Relaxed structures from a DFT study of these cases:
- N,N-dimethylaniline adsorbed on bare TiN(100)
- the reaction PhNMe2 → C8H10N* + H* (by C-H scission, with the H going to the surface's N; PhNMe2 = N,N-dimethylaniline) on bare TiN(100)
- the reaction PhNMe2 → C8H10N* + H* (by C-H scission, on the surface's metal atoms; PhNMe2 = N,N-dimethylaniline) on bare TiN(100)

They can include metastable forms and reference structures, such as a clean host or a free molecule. Learned potentials proposed many of the starting structures, and made any amorphous part.

A slab (C8H11N53Ti52), relaxed in r2SCAN+rVV10 with the first 52 atoms held:
124
Lattice="10.77 0 0 0 10.77 0 0 0 27.5" pbc="T T F"
N 0 0 6
Ti 2.071 0.414 6
N 4.142 0.828 6
Ti 6.214 1.243 6
N 8.285 1.657 6
Ti 10.356 2.071 6
N 1.657 2.485 6
Ti 3.728 2.9 6
N 5.799 3.314 6
Ti 7.87 3.728 6
N 9.942 4.142 6
Ti 1.243 4.557 6
N 3.314 4.971 6
Ti 5.385 5.385 6
N 7.456 5.799 6
Ti 9.527 6.214 6
N 0.828 6.628 6
Ti 2.9 7.042 6
N 4.971 7.456 6
Ti 7.042 7.87 6
N 9.113 8.285 6
Ti 0.414 8.699 6
N 2.485 9.113 6
Ti 4.557 9.527 6
N 6.628 9.942 6
Ti 8.699 10.356 6
Ti 0 0 8.112
N 2.071 0.414 8.112
Ti 4.142 0.828 8.112
N 6.214 1.243 8.112
Ti 8.285 1.657 8.112
N 10.356 2.071 8.112
Ti 1.657 2.485 8.112
N 3.728 2.9 8.112
Ti 5.799 3.314 8.112
N 7.87 3.728 8.112
Ti 9.942 4.142 8.112
N 1.243 4.557 8.112
Ti 3.314 4.971 8.112
N 5.385 5.385 8.112
Ti 7.456 5.799 8.112
N 9.527 6.214 8.112
Ti 0.828 6.628 8.112
N 2.9 7.042 8.112
Ti 4.971 7.456 8.112
N 7.042 7.87 8.112
Ti 9.113 8.285 8.112
N 0.414 8.699 8.112
Ti 2.485 9.113 8.112
N 4.557 9.527 8.112
Ti 6.628 9.942 8.112
N 8.699 10.356 8.112
Ti 2.071 0.412 10.225
N 4.142 0.827 10.24
Ti 6.213 1.244 10.228
N 8.284 1.657 10.242
Ti 10.355 2.073 10.233
N 1.655 2.485 10.241
Ti 3.725 2.9 10.225
N 5.8 3.315 10.241
Ti 7.877 3.735 10.23
N 9.942 4.143 10.242
Ti 1.236 4.558 10.233
N 3.315 4.971 10.241
Ti 5.389 5.386 10.229
N 7.458 5.802 10.242
Ti 9.526 6.223 10.23
N 0.826 6.627 10.243
Ti 2.894 7.04 10.228
N 4.973 7.455 10.242
Ti 7.056 7.87 10.24
N 9.114 8.284 10.245
Ti 0.403 8.692 10.239
N 2.484 9.111 10.241
Ti 4.561 9.525 10.224
N 6.63 9.942 10.237
Ti 8.701 10.345 10.232
N 0 10.768 10.238
Ti 0.004 0.002 12.23
Ti 4.143 0.826 12.236
Ti 8.286 1.661 12.232
Ti 1.657 2.483 12.234
Ti 5.796 3.312 12.234
Ti 3.315 4.973 12.235
Ti 7.466 5.797 12.249
Ti 4.968 7.452 12.234
Ti 2.492 9.112 12.233
Ti 6.622 9.947 12.229
Ti 9.943 4.143 12.262
N 9.528 6.208 12.328
Ti 0.821 6.625 12.251
Ti 9.108 8.3 12.301
N 2.073 0.412 12.396
N 6.211 1.244 12.398
N 10.358 2.067 12.401
N 3.729 2.898 12.394
N 7.865 3.721 12.376
N 1.251 4.551 12.376
N 5.383 5.383 12.401
N 2.902 7.04 12.401
N 7.036 7.871 12.387
N 0.421 8.702 12.387
N 4.556 9.527 12.397
N 8.695 10.367 12.388
H 6.972 8.36 14.821
H 0.285 9.194 14.819
N 9.082 8.441 14.884
H 7.673 9.961 15.047
H 9.782 10.391 15.045
C 9.361 7.078 15.149
C 8.324 6.134 15.231
H 7.289 6.448 15.232
C 10.686 6.617 15.226
H 0.745 7.312 15.227
H 10.144 3.257 15.342
H 7.791 4.069 15.326
C 9.926 4.317 15.291
C 8.611 4.776 15.291
H 1.217 4.926 15.321
C 0.186 5.255 15.287
C 7.762 8.91 15.327
C 10.113 9.39 15.325
H 7.651 8.816 16.414
H 10.253 9.348 16.412

A slab (C8H11N53Ti52), relaxed in r2SCAN+rVV10 with the first 52 atoms held:
124
Lattice="10.77 0 0 0 10.77 0 0 0 27.5" pbc="T T F"
N 0 0 6
Ti 2.071 0.414 6
N 4.142 0.828 6
Ti 6.214 1.243 6
N 8.285 1.657 6
Ti 10.356 2.071 6
N 1.657 2.485 6
Ti 3.728 2.9 6
N 5.799 3.314 6
Ti 7.87 3.728 6
N 9.942 4.142 6
Ti 1.243 4.557 6
N 3.314 4.971 6
Ti 5.385 5.385 6
N 7.456 5.799 6
Ti 9.527 6.214 6
N 0.828 6.628 6
Ti 2.9 7.042 6
N 4.971 7.456 6
Ti 7.042 7.87 6
N 9.113 8.285 6
Ti 0.414 8.699 6
N 2.485 9.113 6
Ti 4.557 9.527 6
N 6.628 9.942 6
Ti 8.699 10.356 6
Ti 0 0 8.112
N 2.071 0.414 8.112
Ti 4.142 0.828 8.112
N 6.214 1.243 8.112
Ti 8.285 1.657 8.112
N 10.356 2.071 8.112
Ti 1.657 2.485 8.112
N 3.728 2.9 8.112
Ti 5.799 3.314 8.112
N 7.87 3.728 8.112
Ti 9.942 4.142 8.112
N 1.243 4.557 8.112
Ti 3.314 4.971 8.112
N 5.385 5.385 8.112
Ti 7.456 5.799 8.112
N 9.527 6.214 8.112
Ti 0.828 6.628 8.112
N 2.9 7.042 8.112
Ti 4.971 7.456 8.112
N 7.042 7.87 8.112
Ti 9.113 8.285 8.112
N 0.414 8.699 8.112
Ti 2.485 9.113 8.112
N 4.557 9.527 8.112
Ti 6.628 9.942 8.112
N 8.699 10.356 8.112
N 0 0.001 10.24
Ti 2.071 0.419 10.225
N 4.142 0.829 10.239
Ti 6.211 1.253 10.233
N 8.283 1.657 10.237
Ti 10.353 2.074 10.225
N 1.659 2.488 10.241
Ti 3.74 2.908 10.24
N 5.799 3.314 10.246
Ti 7.856 3.729 10.241
N 9.939 4.143 10.242
Ti 1.248 4.559 10.229
N 3.315 4.971 10.242
Ti 5.386 5.376 10.231
N 7.455 5.798 10.242
Ti 9.524 6.212 10.227
N 0.829 6.628 10.242
Ti 2.909 7.039 10.234
N 4.971 7.455 10.242
Ti 7.035 7.864 10.231
N 9.112 8.284 10.241
Ti 0.416 8.699 10.224
N 2.486 9.114 10.241
Ti 4.557 9.524 10.231
N 6.627 9.942 10.241
Ti 8.699 10.354 10.226
Ti 4.137 0.821 12.231
Ti 8.293 1.654 12.23
Ti 1.65 2.488 12.233
Ti 9.945 4.148 12.234
Ti 7.448 5.802 12.248
Ti 0.825 6.629 12.234
Ti 9.115 8.285 12.235
Ti 2.486 9.113 12.234
Ti 6.628 9.94 12.231
Ti 0.002 10.769 12.236
Ti 5.804 3.295 12.301
Ti 3.321 4.979 12.251
N 5.383 5.391 12.327
Ti 4.971 7.459 12.263
N 2.069 0.416 12.397
N 6.217 1.232 12.389
N 10.356 2.072 12.398
N 3.722 2.896 12.387
N 7.877 3.728 12.387
N 1.241 4.558 12.401
N 9.529 6.216 12.401
N 2.891 7.048 12.375
N 7.047 7.877 12.377
N 0.414 8.701 12.394
N 4.555 9.532 12.402
N 8.701 10.355 12.397
H 3.865 2.398 14.821
H 7.939 3.281 14.832
N 5.83 3.171 14.883
H 5.15 1.214 15.041
H 7.259 1.671 15.05
C 5.533 4.532 15.145
H 3.382 4.269 15.219
C 4.202 4.975 15.221
H 7.597 5.19 15.228
C 6.557 5.489 15.225
C 4.81 2.211 15.325
C 7.153 2.72 15.331
C 3.914 6.333 15.284
H 2.878 6.649 15.317
C 6.252 6.844 15.286
C 4.931 7.285 15.288
H 7.063 7.562 15.319
H 4.7 8.342 15.338
H 4.671 2.249 16.412
H 7.258 2.812 16.42

A slab (C8H11N53Ti52), relaxed in r2SCAN+rVV10 with the first 52 atoms held:
124
Lattice="10.77 0 0 0 10.77 0 0 0 27.5" pbc="T T F"
N 0 0 6
Ti 2.071 0.414 6
N 4.142 0.828 6
Ti 6.214 1.243 6
N 8.285 1.657 6
Ti 10.356 2.071 6
N 1.657 2.485 6
Ti 3.728 2.9 6
N 5.799 3.314 6
Ti 7.87 3.728 6
N 9.942 4.142 6
Ti 1.243 4.557 6
N 3.314 4.971 6
Ti 5.385 5.385 6
N 7.456 5.799 6
Ti 9.527 6.214 6
N 0.828 6.628 6
Ti 2.9 7.042 6
N 4.971 7.456 6
Ti 7.042 7.87 6
N 9.113 8.285 6
Ti 0.414 8.699 6
N 2.485 9.113 6
Ti 4.557 9.527 6
N 6.628 9.942 6
Ti 8.699 10.356 6
Ti 0 0 8.112
N 2.071 0.414 8.112
Ti 4.142 0.828 8.112
N 6.214 1.243 8.112
Ti 8.285 1.657 8.112
N 10.356 2.071 8.112
Ti 1.657 2.485 8.112
N 3.728 2.9 8.112
Ti 5.799 3.314 8.112
N 7.87 3.728 8.112
Ti 9.942 4.142 8.112
N 1.243 4.557 8.112
Ti 3.314 4.971 8.112
N 5.385 5.385 8.112
Ti 7.456 5.799 8.112
N 9.527 6.214 8.112
Ti 0.828 6.628 8.112
N 2.9 7.042 8.112
Ti 4.971 7.456 8.112
N 7.042 7.87 8.112
Ti 9.113 8.285 8.112
N 0.414 8.699 8.112
Ti 2.485 9.113 8.112
N 4.557 9.527 8.112
Ti 6.628 9.942 8.112
N 8.699 10.356 8.112
Ti 2.07 0.411 10.229
N 4.142 0.827 10.242
Ti 6.214 1.243 10.226
N 8.286 1.658 10.243
Ti 10.356 2.071 10.231
N 1.656 2.487 10.242
Ti 3.725 2.898 10.225
N 5.8 3.314 10.242
Ti 7.874 3.735 10.235
N 9.942 4.144 10.236
Ti 1.239 4.564 10.238
N 3.313 4.971 10.244
Ti 5.387 5.386 10.228
N 7.459 5.801 10.236
Ti 9.531 6.22 10.237
N 0.827 6.626 10.244
Ti 2.892 7.041 10.233
N 4.971 7.457 10.242
Ti 7.051 7.87 10.237
N 9.113 8.284 10.244
Ti 0.412 8.692 10.221
N 2.486 9.112 10.239
Ti 4.557 9.527 10.226
N 6.63 9.94 10.244
Ti 8.702 10.351 10.233
N 0 10.769 10.241
Ti 4.143 0.825 12.237
Ti 8.286 1.657 12.236
Ti 1.658 2.48 12.236
Ti 5.797 3.312 12.236
Ti 9.944 4.142 12.236
Ti 3.314 4.97 12.239
Ti 7.454 5.801 12.236
Ti 4.968 7.459 12.235
Ti 2.48 9.115 12.239
Ti 6.628 9.941 12.239
Ti 0.002 10.764 12.241
Ti 0.832 6.645 12.269
Ti 9.127 8.293 12.27
N 0.415 8.699 12.323
N 2.073 0.415 12.394
N 6.213 1.243 12.396
N 10.356 2.071 12.401
N 3.731 2.899 12.394
N 7.87 3.728 12.403
N 1.249 4.55 12.396
N 5.384 5.384 12.398
N 9.526 6.211 12.36
N 2.906 7.041 12.39
N 7.035 7.873 12.396
N 4.557 9.529 12.397
N 8.695 10.362 12.389
H 10.662 4.453 14.591
H 7.474 6.574 14.588
H 7.429 4.919 15.237
C 0.679 6.918 15.248
C 9.428 8.254 15.242
H 9.167 3.77 15.27
H 1.191 5.966 15.292
C 10.034 6.974 15.29
H 2.515 8.005 15.295
C 1.433 8.089 15.283
H 8.351 8.353 15.282
C 0.829 9.342 15.32
C 10.21 9.407 15.276
H 9.708 10.369 15.283
C 9.921 4.544 15.4
N 9.284 5.84 15.386
C 7.842 5.915 15.389
H 1.426 10.245 15.365
H 10.458 4.354 16.338
H 7.446 6.316 16.33

A slab (C8H11N53Ti52), relaxed in r2SCAN+rVV10 with the first 52 atoms held:
124
Lattice="10.77 0 0 0 10.77 0 0 0 27.5" pbc="T T F"
N 0 0 6
Ti 2.071 0.414 6
N 4.142 0.828 6
Ti 6.214 1.243 6
N 8.285 1.657 6
Ti 10.356 2.071 6
N 1.657 2.485 6
Ti 3.728 2.9 6
N 5.799 3.314 6
Ti 7.87 3.728 6
N 9.942 4.142 6
Ti 1.243 4.557 6
N 3.314 4.971 6
Ti 5.385 5.385 6
N 7.456 5.799 6
Ti 9.527 6.214 6
N 0.828 6.628 6
Ti 2.9 7.042 6
N 4.971 7.456 6
Ti 7.042 7.87 6
N 9.113 8.285 6
Ti 0.414 8.699 6
N 2.485 9.113 6
Ti 4.557 9.527 6
N 6.628 9.942 6
Ti 8.699 10.356 6
Ti 0 0 8.112
N 2.071 0.414 8.112
Ti 4.142 0.828 8.112
N 6.214 1.243 8.112
Ti 8.285 1.657 8.112
N 10.356 2.071 8.112
Ti 1.657 2.485 8.112
N 3.728 2.9 8.112
Ti 5.799 3.314 8.112
N 7.87 3.728 8.112
Ti 9.942 4.142 8.112
N 1.243 4.557 8.112
Ti 3.314 4.971 8.112
N 5.385 5.385 8.112
Ti 7.456 5.799 8.112
N 9.527 6.214 8.112
Ti 0.828 6.628 8.112
N 2.9 7.042 8.112
Ti 4.971 7.456 8.112
N 7.042 7.87 8.112
Ti 9.113 8.285 8.112
N 0.414 8.699 8.112
Ti 2.485 9.113 8.112
N 4.557 9.527 8.112
Ti 6.628 9.942 8.112
N 8.699 10.356 8.112
N 10.769 0 10.242
Ti 2.068 0.413 10.231
N 4.143 0.829 10.238
Ti 6.22 1.232 10.238
N 8.285 1.656 10.243
Ti 10.354 2.063 10.234
N 1.657 2.484 10.241
Ti 3.731 2.9 10.225
N 5.802 3.313 10.241
Ti 7.872 3.724 10.227
N 9.941 4.142 10.242
Ti 1.241 4.555 10.224
N 3.314 4.972 10.24
Ti 5.386 5.389 10.225
N 7.456 5.802 10.242
Ti 9.525 6.218 10.229
N 0.827 6.63 10.24
Ti 2.898 7.043 10.226
N 4.971 7.458 10.237
Ti 7.044 7.885 10.242
N 9.111 8.287 10.243
Ti 0.405 8.706 10.23
N 2.486 9.114 10.241
Ti 4.567 9.531 10.232
N 6.628 9.942 10.245
Ti 8.691 10.354 10.231
Ti 4.136 0.834 12.23
Ti 8.29 1.651 12.248
Ti 1.657 2.486 12.235
Ti 5.801 3.32 12.232
Ti 9.941 4.144 12.236
Ti 3.313 4.97 12.235
Ti 7.46 5.796 12.234
Ti 0.829 6.626 12.233
Ti 4.967 7.45 12.23
Ti 2.483 9.114 12.23
Ti 0.002 0.001 12.265
Ti 9.115 8.295 12.255
Ti 6.609 9.939 12.3
N 8.704 10.358 12.326
N 2.076 0.417 12.401
N 6.211 1.249 12.387
N 10.36 2.08 12.382
N 3.729 2.902 12.396
N 7.871 3.73 12.4
N 1.244 4.557 12.394
N 5.385 5.385 12.397
N 9.529 6.212 12.402
N 2.898 7.041 12.398
N 7.04 7.865 12.387
N 0.423 8.693 12.369
N 4.545 9.525 12.388
H 5.826 1.141 14.838
H 6.45 7.795 14.797
N 6.48 9.904 14.888
H 4.892 8.573 15.063
C 7.859 10.11 15.143
H 4.569 10.701 15.068
C 8.39 0.635 15.23
H 7.741 1.502 15.239
H 8.376 8.004 15.206
C 8.746 9.02 15.209
C 5.588 0.208 15.343
C 9.766 0.83 15.28
H 10.151 1.842 15.314
H 0.009 8.375 15.296
C 5.95 8.604 15.324
C 10.117 9.232 15.265
C 10.647 10.522 15.27
H 0.949 10.681 15.316
H 5.645 0.342 16.43
H 6.06 8.469 16.407

A slab (C8H11N53Ti52), relaxed in r2SCAN+rVV10 with the first 52 atoms held:
124
Lattice="10.77 0 0 0 10.77 0 0 0 27.5" pbc="T T F"
N 0 0 6
Ti 2.071 0.414 6
N 4.142 0.828 6
Ti 6.214 1.243 6
N 8.285 1.657 6
Ti 10.356 2.071 6
N 1.657 2.485 6
Ti 3.728 2.9 6
N 5.799 3.314 6
Ti 7.87 3.728 6
N 9.942 4.142 6
Ti 1.243 4.557 6
N 3.314 4.971 6
Ti 5.385 5.385 6
N 7.456 5.799 6
Ti 9.527 6.214 6
N 0.828 6.628 6
Ti 2.9 7.042 6
N 4.971 7.456 6
Ti 7.042 7.87 6
N 9.113 8.285 6
Ti 0.414 8.699 6
N 2.485 9.113 6
Ti 4.557 9.527 6
N 6.628 9.942 6
Ti 8.699 10.356 6
Ti 0 0 8.112
N 2.071 0.414 8.112
Ti 4.142 0.828 8.112
N 6.214 1.243 8.112
Ti 8.285 1.657 8.112
N 10.356 2.071 8.112
Ti 1.657 2.485 8.112
N 3.728 2.9 8.112
Ti 5.799 3.314 8.112
N 7.87 3.728 8.112
Ti 9.942 4.142 8.112
N 1.243 4.557 8.112
Ti 3.314 4.971 8.112
N 5.385 5.385 8.112
Ti 7.456 5.799 8.112
N 9.527 6.214 8.112
Ti 0.828 6.628 8.112
N 2.9 7.042 8.112
Ti 4.971 7.456 8.112
N 7.042 7.87 8.112
Ti 9.113 8.285 8.112
N 0.414 8.699 8.112
Ti 2.485 9.113 8.112
N 4.557 9.527 8.112
Ti 6.628 9.942 8.112
N 8.699 10.356 8.112
N 0.001 0.001 10.241
Ti 2.082 0.417 10.232
N 4.143 0.829 10.245
Ti 6.205 1.242 10.231
N 8.283 1.657 10.243
Ti 10.352 2.07 10.231
N 1.658 2.486 10.238
Ti 3.737 2.888 10.24
N 5.8 3.312 10.243
Ti 7.868 3.719 10.234
N 9.942 4.141 10.24
Ti 1.247 4.556 10.225
N 3.317 4.968 10.241
Ti 5.387 5.38 10.229
N 7.456 5.798 10.242
Ti 9.527 6.211 10.224
N 0.829 6.627 10.24
Ti 2.902 7.045 10.224
N 4.972 7.458 10.242
Ti 7.041 7.874 10.228
N 9.112 8.286 10.241
Ti 0.413 8.699 10.226
N 2.486 9.114 10.237
Ti 4.558 9.541 10.24
N 6.627 9.943 10.242
Ti 8.692 10.363 10.232
Ti -0.001 0 12.231
Ti 1.65 2.49 12.231
Ti 9.943 4.142 12.233
Ti 3.316 4.976 12.233
Ti 7.457 5.802 12.235
Ti 0.829 6.626 12.235
Ti 4.975 7.453 12.233
Ti 9.114 8.282 12.235
Ti 2.482 9.105 12.23
Ti 6.63 9.95 12.249
Ti 4.123 0.824 12.3
N 6.219 1.244 12.326
Ti 8.286 1.657 12.265
Ti 5.806 3.306 12.252
N 2.06 0.411 12.388
N 10.361 2.073 12.401
N 3.724 2.905 12.388
N 7.877 3.737 12.374
N 1.244 4.559 12.396
N 5.386 5.387 12.402
N 9.529 6.214 12.395
N 2.9 7.041 12.397
N 7.044 7.869 12.401
N 0.414 8.696 12.396
N 4.557 9.521 12.388
N 8.706 10.35 12.377
H 3.205 2.758 14.818
H 4.087 9.457 14.821
N 3.983 0.796 14.884
H 2.024 1.472 15.049
C 5.344 1.093 15.141
H 2.481 10.139 15.061
C 6.301 0.069 15.219
C 5.786 2.425 15.217
H 5.08 3.244 15.222
H 6 9.799 15.223
C 7.656 0.374 15.272
C 8.097 1.696 15.269
C 3.022 1.815 15.326
H 9.154 1.927 15.317
C 7.144 2.713 15.271
H 7.459 3.749 15.305
C 3.533 10.241 15.331
H 8.375 10.335 15.302
H 3.065 1.959 16.413
H 3.638 10.132 16.418

A slab (C8H11N53Ti52), relaxed in r2SCAN+rVV10 with the first 52 atoms held:
124
Lattice="10.77 0 0 0 10.77 0 0 0 27.5" pbc="T T F"
N 0 0 6
Ti 2.071 0.414 6
N 4.142 0.828 6
Ti 6.214 1.243 6
N 8.285 1.657 6
Ti 10.356 2.071 6
N 1.657 2.485 6
Ti 3.728 2.9 6
N 5.799 3.314 6
Ti 7.87 3.728 6
N 9.942 4.142 6
Ti 1.243 4.557 6
N 3.314 4.971 6
Ti 5.385 5.385 6
N 7.456 5.799 6
Ti 9.527 6.214 6
N 0.828 6.628 6
Ti 2.9 7.042 6
N 4.971 7.456 6
Ti 7.042 7.87 6
N 9.113 8.285 6
Ti 0.414 8.699 6
N 2.485 9.113 6
Ti 4.557 9.527 6
N 6.628 9.942 6
Ti 8.699 10.356 6
Ti 0 0 8.112
N 2.071 0.414 8.112
Ti 4.142 0.828 8.112
N 6.214 1.243 8.112
Ti 8.285 1.657 8.112
N 10.356 2.071 8.112
Ti 1.657 2.485 8.112
N 3.728 2.9 8.112
Ti 5.799 3.314 8.112
N 7.87 3.728 8.112
Ti 9.942 4.142 8.112
N 1.243 4.557 8.112
Ti 3.314 4.971 8.112
N 5.385 5.385 8.112
Ti 7.456 5.799 8.112
N 9.527 6.214 8.112
Ti 0.828 6.628 8.112
N 2.9 7.042 8.112
Ti 4.971 7.456 8.112
N 7.042 7.87 8.112
Ti 9.113 8.285 8.112
N 0.414 8.699 8.112
Ti 2.485 9.113 8.112
N 4.557 9.527 8.112
Ti 6.628 9.942 8.112
N 8.699 10.356 8.112
N 0 -0.001 10.238
Ti 2.071 0.41 10.225
N 4.142 0.828 10.24
Ti 6.214 1.244 10.226
N 8.286 1.656 10.241
Ti 10.355 2.074 10.231
N 1.656 2.485 10.241
Ti 3.726 2.9 10.224
N 5.801 3.315 10.241
Ti 7.877 3.734 10.231
N 9.942 4.144 10.242
Ti 1.234 4.559 10.233
N 3.313 4.971 10.241
Ti 5.389 5.386 10.227
N 7.458 5.801 10.242
Ti 9.527 6.223 10.231
N 0.827 6.627 10.243
Ti 2.895 7.04 10.229
N 4.973 7.455 10.242
Ti 7.057 7.87 10.241
N 9.114 8.285 10.246
Ti 0.403 8.69 10.24
N 2.483 9.11 10.242
Ti 4.56 9.525 10.224
N 6.629 9.941 10.237
Ti 8.702 10.345 10.233
Ti 0.006 0.006 12.231
Ti 4.141 0.828 12.235
Ti 8.285 1.659 12.231
Ti 1.657 2.485 12.234
Ti 5.797 3.313 12.235
Ti 3.317 4.971 12.235
Ti 7.466 5.796 12.249
Ti 4.969 7.452 12.233
Ti 2.492 9.11 12.233
Ti 6.62 9.945 12.23
Ti 9.942 4.14 12.263
N 9.529 6.207 12.327
Ti 0.821 6.62 12.252
Ti 9.108 8.303 12.302
N 2.074 0.412 12.397
N 6.211 1.244 12.396
N 10.358 2.067 12.401
N 3.728 2.898 12.395
N 7.865 3.721 12.378
N 1.251 4.551 12.374
N 5.384 5.383 12.4
N 2.902 7.04 12.401
N 7.036 7.87 12.388
N 0.421 8.702 12.387
N 4.556 9.527 12.397
N 8.696 10.367 12.389
H 6.978 8.32 14.836
H 0.28 9.205 14.817
N 9.087 8.431 14.884
H 9.765 10.389 15.044
C 9.385 7.07 15.145
H 7.656 9.93 15.056
C 8.362 6.113 15.229
H 7.321 6.411 15.232
C 10.717 6.628 15.218
H 0.766 7.336 15.221
H 10.221 3.261 15.334
H 7.858 4.039 15.323
C 9.989 4.318 15.285
C 8.668 4.758 15.288
H 1.272 4.956 15.309
C 0.236 5.271 15.281
C 7.763 8.881 15.335
C 10.107 9.392 15.324
H 7.661 8.786 16.424
H 10.249 9.35 16.411

A slab (C8H11N53Ti52), relaxed in r2SCAN+rVV10 with the first 52 atoms held:
124
Lattice="10.77 0 0 0 10.77 0 0 0 27.5" pbc="T T F"
N 0 0 6
Ti 2.071 0.414 6
N 4.142 0.828 6
Ti 6.214 1.243 6
N 8.285 1.657 6
Ti 10.356 2.071 6
N 1.657 2.485 6
Ti 3.728 2.9 6
N 5.799 3.314 6
Ti 7.87 3.728 6
N 9.942 4.142 6
Ti 1.243 4.557 6
N 3.314 4.971 6
Ti 5.385 5.385 6
N 7.456 5.799 6
Ti 9.527 6.214 6
N 0.828 6.628 6
Ti 2.9 7.042 6
N 4.971 7.456 6
Ti 7.042 7.87 6
N 9.113 8.285 6
Ti 0.414 8.699 6
N 2.485 9.113 6
Ti 4.557 9.527 6
N 6.628 9.942 6
Ti 8.699 10.356 6
Ti 0 0 8.112
N 2.071 0.414 8.112
Ti 4.142 0.828 8.112
N 6.214 1.243 8.112
Ti 8.285 1.657 8.112
N 10.356 2.071 8.112
Ti 1.657 2.485 8.112
N 3.728 2.9 8.112
Ti 5.799 3.314 8.112
N 7.87 3.728 8.112
Ti 9.942 4.142 8.112
N 1.243 4.557 8.112
Ti 3.314 4.971 8.112
N 5.385 5.385 8.112
Ti 7.456 5.799 8.112
N 9.527 6.214 8.112
Ti 0.828 6.628 8.112
N 2.9 7.042 8.112
Ti 4.971 7.456 8.112
N 7.042 7.87 8.112
Ti 9.113 8.285 8.112
N 0.414 8.699 8.112
Ti 2.485 9.113 8.112
N 4.557 9.527 8.112
Ti 6.628 9.942 8.112
N 8.699 10.356 8.112
Ti 2.069 0.414 10.218
N 4.141 0.829 10.236
Ti 6.213 1.242 10.229
N 8.285 1.66 10.236
Ti 10.358 2.071 10.22
N 1.655 2.489 10.235
Ti 3.723 2.901 10.217
N 5.799 3.315 10.241
Ti 7.872 3.755 10.228
N 9.942 4.145 10.229
Ti 1.235 4.564 10.229
N 3.317 4.972 10.241
Ti 5.41 5.396 10.235
Ti 9.504 6.221 10.245
N 0.823 6.625 10.246
Ti 2.899 7.041 10.233
N 4.973 7.457 10.241
Ti 7.058 7.848 10.248
N 9.111 8.281 10.246
Ti 0.403 8.689 10.224
N 2.483 9.112 10.235
Ti 4.563 9.524 10.225
N 6.631 9.937 10.243
Ti 8.7 10.338 10.233
N 10.769 10.769 10.236
N 7.457 5.8 10.256
Ti 0.005 0.016 12.235
Ti 4.126 0.829 12.231
Ti 8.295 1.673 12.224
Ti 1.66 2.482 12.229
Ti 5.78 3.291 12.236
Ti 9.972 4.132 12.232
Ti 3.307 4.956 12.234
Ti 4.867 7.453 12.226
Ti 2.458 9.125 12.234
Ti 6.613 10.039 12.231
N 9.534 6.21 12.321
Ti 0.854 6.631 12.28
Ti 9.222 8.321 12.288
N 0.428 8.704 12.331
N 2.071 0.419 12.388
N 6.206 1.252 12.406
N 10.362 2.069 12.39
N 3.724 2.899 12.39
N 7.877 3.712 12.397
N 1.251 4.544 12.388
N 5.378 5.386 12.39
Ti 7.485 5.676 12.405
N 2.898 7.038 12.403
N 4.552 9.534 12.392
N 8.694 10.368 12.38
N 7.013 7.921 12.469
H 7.091 7.621 13.451
H 10.402 4.344 14.483
C 7.631 5.853 14.695
C 9.279 8.221 15.012
H 8.207 8.367 15.041
H 7.142 4.955 15.083
C 9.818 6.906 15.131
H 8.864 3.752 15.173
N 9.02 5.818 15.168
H 7.113 6.685 15.192
C 0.47 6.802 15.204
C 10.104 9.34 15.162
H 9.638 10.321 15.159
C 9.632 4.515 15.261
H 0.943 5.832 15.284
C 1.262 7.94 15.323
C 0.708 9.22 15.332
H 2.334 7.812 15.427
H 1.334 10.096 15.451
H 10.156 4.388 16.213
